Relaxed crystal structures

FeO(OH) (P21/c), relaxed in r2SCAN+U:
{"group": "P2_1/c", "cell": {"a": 5.362, "b": 4.969, "c": 5.375, "beta": 111.58}, "sites": [["Fe", "4e", 0.7679, 0.0179, 0.753], ["O", "4e", 0.3722, 0.1509, 0.6349], ["O", "4e", 0.8719, 0.153, 0.1227], ["H", "4e", 0.2858, 0.0325, 0.7306]]}
